Relaxed crystal structures

ZrI (R-3m), relaxed in r2SCAN+rVV10:
{"group": "R-3m", "cell": {"a": 3.684, "c": 29.895}, "sites": [["Zr", "6c", 0, 0, 0.2051], ["I", "6c", 0, 0, 0.3933]]}

ZrSiI (P4/nmm), relaxed in r2SCAN+rVV10:
{"group": "P4/nmm", "origin": 2, "cell": {"a": 3.644, "c": 10.744}, "sites": [["Si", "2a", 0.75, 0.25, 0], ["Zr", "2c", 0.25, 0.25, 0.1906], ["I", "2c", 0.25, 0.25, 0.6562]]}

ZrICl (P3m1), relaxed in r2SCAN+rVV10:
{"group": "P3m1", "cell": {"a": 3.564, "c": 7.107}, "sites": [["Zr", "1a", 0, 0, 0], ["Cl", "1b", "1/3", "2/3", 0.2397], ["I", "1c", "2/3", "1/3", 0.7092]]}

ThZrI4 (P21/m), relaxed in r2SCAN+rVV10:
{"group": "P2_1/m", "cell": {"a": 6.94, "b": 3.827, "c": 15.676, "beta": 96.98}, "sites": [["Zr", "2e", 0.1866, 0.25, 0.0026], ["I", "2e", 0.6107, 0.25, 0.1042], ["I", "2e", 0.1237, 0.75, 0.1393], ["Th", "2e", 0.2783, 0.75, 0.5019], ["I", "2e", 0.9615, 0.75, 0.6391], ["I", "2e", 0.4641, 0.25, 0.6542]]}

ZrIBr (P21/m), relaxed in PBE+D3:
{"group": "P2_1/m", "cell": {"a": 6.619, "b": 3.595, "c": 14.347, "beta": 96.73}, "sites": [["Zr", "2e", 0.1942, 0.25, 0.004], ["I", "2e", 0.6056, 0.25, 0.1199], ["I", "2e", 0.1139, 0.75, 0.1561], ["Zr", "2e", 0.3082, 0.75, 0.5025], ["Br", "2e", 0.948, 0.75, 0.6049], ["Br", "2e", 0.4507, 0.25, 0.6402]]}

ZrNbI4 (Cm), relaxed in PBE+D3:
{"group": "Cm", "cell": {"a": 14.824, "b": 3.75, "c": 6.601, "beta": 102.47}, "sites": [["Zr", "2a", 0.2531, 0, 0.188], ["Nb", "2a", 0.7412, 0, 0.821], ["I", "2a", 0.3559, 0, 0.6465], ["I", "2a", 0.6365, 0, 0.3775], ["I", "2a", 0.8965, 0, 0.1555], ["I", "2a", 0.1014, 0, 0.847]]}

ZrICl (P3m1), relaxed in PBE+D3:
{"group": "P3m1", "cell": {"a": 3.53, "c": 7.048}, "sites": [["Zr", "1a", 0, 0, 0], ["Cl", "1b", "1/3", "2/3", 0.2434], ["I", "1c", "2/3", "1/3", 0.7063]]}

ZrICl (P2/m), relaxed in r2SCAN+rVV10:
{"group": "P2/m", "cell": {"a": 5.994, "b": 3.592, "c": 7.329, "beta": 98.75}, "sites": [["Zr", "1a", 0, 0, 0], ["Zr", "1e", 0.5, 0.5, 0], ["I", "2m", 0.7178, 0, 0.2964], ["Cl", "2n", 0.2041, 0.5, 0.2284]]}

ScZrI4 (Cm), relaxed in r2SCAN+rVV10:
{"group": "Cm", "cell": {"a": 15.011, "b": 3.919, "c": 6.86, "beta": 101.42}, "sites": [["Zr", "2a", 0.252, 0, 0.2], ["Sc", "2a", 0.7461, 0, 0.8114], ["I", "2a", 0.3577, 0, 0.6346], ["I", "2a", 0.6377, 0, 0.3723], ["I", "2a", 0.8946, 0, 0.1532], ["I", "2a", 0.1059, 0, 0.8501]]}

ZrI2Cl (Cmcm), relaxed in r2SCAN+rVV10:
{"group": "Cmcm", "cell": {"a": 13.265, "b": 6.628, "c": 6.313}, "sites": [["Zr", "4a", 0, 0, 0], ["Cl", "4c", 0, 0.3008, 0.25], ["I", "8g", 0.1564, 0.804, 0.25]]}

ZrICl (Pm), relaxed in r2SCAN+rVV10:
{"group": "Pm", "cell": {"a": 6.431, "b": 3.575, "c": 7.447, "beta": 100.79}, "sites": [["Zr", "1a", 0.025, 0, 0], ["Zr", "1b", 0.4143, 0.5, -0.0098], ["I", "1a", 0.6948, 0, 0.25], ["I", "1a", 0.2384, 0, 0.6881], ["Cl", "1b", 0.1896, 0.5, 0.2433], ["Cl", "1b", 0.7594, 0.5, 0.8175]]}
